Relaxed point defects in Ge (Fd-3m)

Each is one defect in a periodic cell, named by the atoms that it adds and removes. Nearby atoms may have rearranged, and its site needn't be the most stable one. Unless it was free, the lattice is the bulk crystal's, which may come from another functional.

Ir in place of one Ge atom (Ge53Ir, charge -1), relaxed in r2SCAN:
54
Lattice="8.5096 -8.5096 0 8.5096 0 8.5096 0 -8.5096 8.5096" pbc="T T T"
Ge 7.906 -6.508 1.966
Ge 2.007 -0.596 1.964
Ge 4.965 -3.544 2.107
Ge 9.234 -10.601 3.477
Ge 6.413 -7.783 3.478
Ge 3.552 -4.957 3.539
Ge 7.8 -9.217 4.911
Ge 4.985 -6.384 4.929
Ge 10.638 -6.382 4.921
Ge 7.807 -3.55 4.948
Ge 2.123 -3.531 4.933
Ge 4.953 -0.705 4.943
Ge 9.283 -13.465 6.429
Ge 6.402 -10.62 6.364
Ge 12.051 -10.636 6.368
Ge 9.218 -7.802 6.357
Ge 3.569 -7.734 6.421
Ge 6.384 -4.966 6.368
Ge 7.816 -12.038 7.783
Ge 4.986 -9.206 7.781
Ge 10.633 -9.217 7.786
Ge 7.803 -6.386 7.785
Ge 13.453 -6.39 7.785
Ge 4.959 -3.551 7.768
Ge 10.626 -3.561 7.786
Ge 2.225 -6.309 7.958
Ge 7.715 -0.768 8.027
Ir 9.231 -16.295 8.999
Ge 6.398 -13.488 9.172
Ge 3.533 -10.618 9.171
Ge 9.227 -10.629 9.231
Ge 6.391 -7.793 9.231
Ge 12.047 -7.808 9.229
Ge 9.212 -4.972 9.229
Ge 12.138 -13.392 9.251
Ge 14.797 -10.73 9.257
Ge 7.813 -9.207 10.649
Ge 10.626 -6.393 10.647
Ge 10.653 -12.037 10.654
Ge 13.446 -9.24 10.656
Ge 4.984 -6.366 10.653
Ge 7.781 -3.571 10.655
Ge 12.02 -16.325 11.993
Ge 9.206 -13.512 11.992
Ge 14.914 -13.5 12.119
Ge 6.379 -10.641 12.052
Ge 12.027 -10.615 12.12
Ge 9.22 -7.799 12.107
Ge 13.473 -12.055 13.486
Ge 10.625 -9.195 13.561
Ge 7.82 -6.397 13.56
Ge 14.891 -16.361 14.949
Ge 12.039 -13.487 14.877
Ge 9.168 -10.623 14.957

Ir in place of one Ge atom (Ge53Ir, charge +1), relaxed in r2SCAN:
54
Lattice="8.5096 -8.5096 0 8.5096 0 8.5096 0 -8.5096 8.5096" pbc="T T T"
Ge 7.808 -6.383 2.115
Ge 2.133 -0.709 2.116
Ge 4.969 -3.547 2.162
Ge 9.203 -10.645 3.546
Ge 6.379 -7.817 3.544
Ge 3.542 -4.975 3.552
Ge 7.808 -9.214 4.963
Ge 4.958 -6.373 4.98
Ge 10.642 -6.386 4.965
Ge 2.146 -3.56 4.981
Ge 7.795 -3.535 4.978
Ge 4.979 -0.721 4.978
Ge 9.191 -13.482 6.39
Ge 6.39 -10.635 6.369
Ge 12.055 -10.629 6.39
Ge 3.543 -7.829 6.392
Ge 9.227 -7.801 6.384
Ge 6.395 -4.971 6.389
Ge 7.804 -12.039 7.796
Ge 4.987 -9.221 7.794
Ge 10.639 -9.214 7.8
Ge 7.812 -6.387 7.798
Ge 13.464 -6.38 7.795
Ge 10.645 -3.563 7.797
Ge 4.969 -3.547 7.777
Ge 7.863 -0.654 7.849
Ge 2.073 -6.443 7.857
Ge 6.375 -13.459 9.185
Ge 12.054 -13.48 9.211
Ge 3.566 -10.65 9.185
Ge 9.224 -10.631 9.222
Ge 14.906 -10.631 9.212
Ge 6.394 -7.801 9.222
Ge 12.058 -7.8 9.223
Ge 9.225 -4.969 9.224
Ir 9.221 -16.315 9.29
Ge 10.649 -12.047 10.62
Ge 7.811 -9.215 10.634
Ge 13.476 -9.222 10.622
Ge 4.976 -6.377 10.621
Ge 10.639 -6.388 10.632
Ge 7.802 -3.551 10.623
Ge 14.891 -13.466 12.049
Ge 12.071 -10.642 12.049
Ge 12.071 -16.288 12.053
Ge 9.253 -13.465 12.053
Ge 6.397 -10.628 12.061
Ge 9.225 -7.8 12.059
Ge 13.48 -12.055 13.466
Ge 10.65 -9.22 13.455
Ge 7.802 -6.379 13.457
Ge 14.905 -16.28 14.896
Ge 12.063 -13.473 14.88
Ge 9.262 -10.63 14.895

Ir in place of one Ge atom (Ge53Ir, charge -2, atomic moments summing to 0.6 μB), relaxed in r2SCAN:
54
Lattice="8.5096 -8.5096 0 8.5096 0 8.5096 0 -8.5096 8.5096" pbc="T T T"
Ge 7.941 -6.566 2.011
Ge 1.956 -0.552 2.01
Ge 4.955 -3.554 2.091
Ge 9.239 -10.598 3.506
Ge 6.413 -7.784 3.511
Ge 3.55 -4.959 3.552
Ge 7.786 -9.233 4.938
Ge 4.973 -6.393 4.94
Ge 10.634 -6.385 4.943
Ge 7.797 -3.567 4.946
Ge 2.114 -3.539 4.942
Ge 4.94 -0.716 4.944
Ge 9.285 -13.471 6.423
Ge 12.053 -10.654 6.386
Ge 6.386 -10.636 6.395
Ge 9.21 -7.81 6.378
Ge 3.558 -7.735 6.417
Ge 6.365 -4.965 6.386
Ge 7.809 -12.067 7.799
Ge 4.956 -9.212 7.796
Ge 10.629 -9.23 7.802
Ge 7.789 -6.39 7.802
Ge 13.459 -6.403 7.796
Ge 4.954 -3.555 7.809
Ge 10.611 -3.552 7.799
Ge 2.187 -6.341 7.917
Ge 7.734 -0.749 7.956
Ir 9.219 -16.306 9.001
Ge 6.422 -13.536 9.212
Ge 12.099 -13.433 9.241
Ge 14.83 -10.696 9.241
Ge 3.486 -10.593 9.213
Ge 9.217 -10.646 9.246
Ge 6.374 -7.803 9.245
Ge 12.046 -7.816 9.246
Ge 9.203 -4.972 9.246
Ge 10.639 -12.067 10.666
Ge 7.799 -9.22 10.663
Ge 13.46 -9.244 10.668
Ge 4.957 -6.378 10.667
Ge 10.619 -6.4 10.664
Ge 7.778 -3.553 10.667
Ge 12.002 -16.344 12.022
Ge 9.183 -13.534 12.017
Ge 14.906 -13.504 12.113
Ge 6.361 -10.66 12.063
Ge 12.021 -10.627 12.113
Ge 9.209 -7.81 12.123
Ge 13.464 -12.065 13.492
Ge 10.618 -9.217 13.568
Ge 7.801 -6.403 13.568
Ge 14.865 -16.387 14.937
Ge 12.034 -13.489 14.905
Ge 9.138 -10.649 14.944

Ir in place of one Ge atom (Ge127Ir, atomic moments summing to 0.6 μB), relaxed in r2SCAN:
128
Lattice="11.3462 -11.3462 0 11.3462 0 11.3462 0 -11.3462 11.3462" pbc="T T T"
Ge 10.696 -9.294 2.049
Ge 2.055 -0.646 2.048
Ge 7.808 -6.39 2.128
Ge 4.957 -3.536 2.127
Ge 12.051 -13.457 3.517
Ge 9.232 -10.64 3.519
Ge 6.38 -7.801 3.542
Ge 3.546 -4.964 3.541
Ge 10.634 -12.058 4.95
Ge 7.805 -9.22 4.948
Ge 10.637 -6.389 4.946
Ge 2.128 -3.541 4.948
Ge 4.958 -0.707 4.946
Ge 13.476 -9.218 4.951
Ge 4.964 -6.382 4.96
Ge 7.802 -3.545 4.96
Ge 12.055 -16.309 6.378
Ge 9.22 -13.473 6.375
Ge 14.892 -13.473 6.369
Ge 6.385 -10.637 6.376
Ge 12.054 -10.638 6.37
Ge 3.549 -7.8 6.385
Ge 9.217 -7.801 6.37
Ge 6.383 -4.963 6.377
Ge 10.638 -14.891 7.791
Ge 7.803 -12.054 7.79
Ge 13.474 -12.055 7.785
Ge 4.966 -9.217 7.8
Ge 10.636 -9.218 7.785
Ge 16.308 -9.218 7.791
Ge 2.132 -6.386 7.802
Ge 7.801 -6.383 7.79
Ge 13.474 -6.385 7.791
Ge 4.963 -3.545 7.789
Ge 10.634 -3.538 7.806
Ge 7.804 -0.712 7.804
Ge 12.068 -19.156 9.241
Ge 9.22 -16.307 9.214
Ge 14.897 -16.31 9.215
Ge 6.387 -13.472 9.212
Ge 12.058 -13.472 9.211
Ge 17.726 -13.477 9.216
Ge 3.542 -10.625 9.236
Ge 9.222 -10.636 9.211
Ge 14.889 -10.638 9.211
Ge 6.385 -7.798 9.216
Ge 12.052 -7.802 9.211
Ge 9.215 -4.964 9.216
Ge 10.642 -17.724 10.627
Ge 7.805 -14.887 10.632
Ge 13.475 -14.892 10.626
Ge 4.971 -12.052 10.626
Ge 10.639 -12.055 10.628
Ge 16.307 -12.055 10.628
Ge 7.805 -9.218 10.629
Ge 13.472 -9.218 10.627
Ge 19.139 -9.22 10.627
Ge 4.983 -6.365 10.629
Ge 10.637 -6.381 10.628
Ge 16.306 -6.386 10.632
Ge 7.782 -3.563 10.629
Ge 13.472 -3.552 10.627
Ge 2.144 -9.213 10.719
Ge 10.628 -0.71 10.743
Ir 12.061 -21.977 11.983
Ge 9.234 -19.163 12.03
Ge 6.382 -16.31 12.039
Ge 3.53 -13.457 12.03
Ge 14.929 -19.111 12.052
Ge 12.061 -16.31 12.054
Ge 17.729 -16.31 12.051
Ge 9.224 -13.471 12.057
Ge 14.891 -13.474 12.052
Ge 20.527 -13.51 12.057
Ge 6.385 -10.633 12.054
Ge 12.056 -10.637 12.052
Ge 17.726 -10.641 12.056
Ge 9.221 -7.8 12.053
Ge 14.887 -7.803 12.056
Ge 12.05 -4.963 12.055
Ge 13.484 -17.725 13.468
Ge 10.643 -14.891 13.467
Ge 16.311 -14.892 13.466
Ge 7.803 -12.052 13.467
Ge 13.474 -12.055 13.469
Ge 19.142 -12.064 13.47
Ge 4.969 -9.21 13.467
Ge 10.639 -9.218 13.47
Ge 16.308 -9.221 13.468
Ge 7.801 -6.381 13.466
Ge 13.47 -6.381 13.468
Ge 10.627 -3.549 13.471
Ge 14.873 -21.978 14.858
Ge 12.062 -19.169 14.857
Ge 17.735 -19.146 14.893
Ge 9.22 -16.309 14.887
Ge 14.894 -16.305 14.895
Ge 20.564 -16.317 14.896
Ge 6.385 -13.473 14.888
Ge 12.056 -13.471 14.894
Ge 17.721 -13.474 14.895
Ge 9.222 -10.638 14.894
Ge 14.889 -10.636 14.894
Ge 12.057 -7.802 14.895
Ge 16.312 -17.728 16.305
Ge 13.475 -14.886 16.311
Ge 19.146 -14.892 16.304
Ge 10.641 -12.052 16.312
Ge 16.304 -12.055 16.312
Ge 7.807 -9.219 16.31
Ge 13.472 -9.22 16.314
Ge 10.638 -6.388 16.312
Ge 17.727 -21.98 17.723
Ge 20.568 -19.151 17.741
Ge 14.891 -19.148 17.72
Ge 12.06 -16.311 17.724
Ge 17.729 -16.31 17.727
Ge 9.218 -13.473 17.729
Ge 14.888 -13.469 17.741
Ge 12.055 -10.637 17.741
Ge 19.146 -17.727 19.145
Ge 16.31 -14.893 19.145
Ge 13.47 -12.049 19.166
Ge 10.643 -9.222 19.166
Ge 20.577 -21.989 20.591
Ge 17.723 -19.147 20.558
Ge 14.891 -16.315 20.558
Ge 12.05 -13.457 20.596
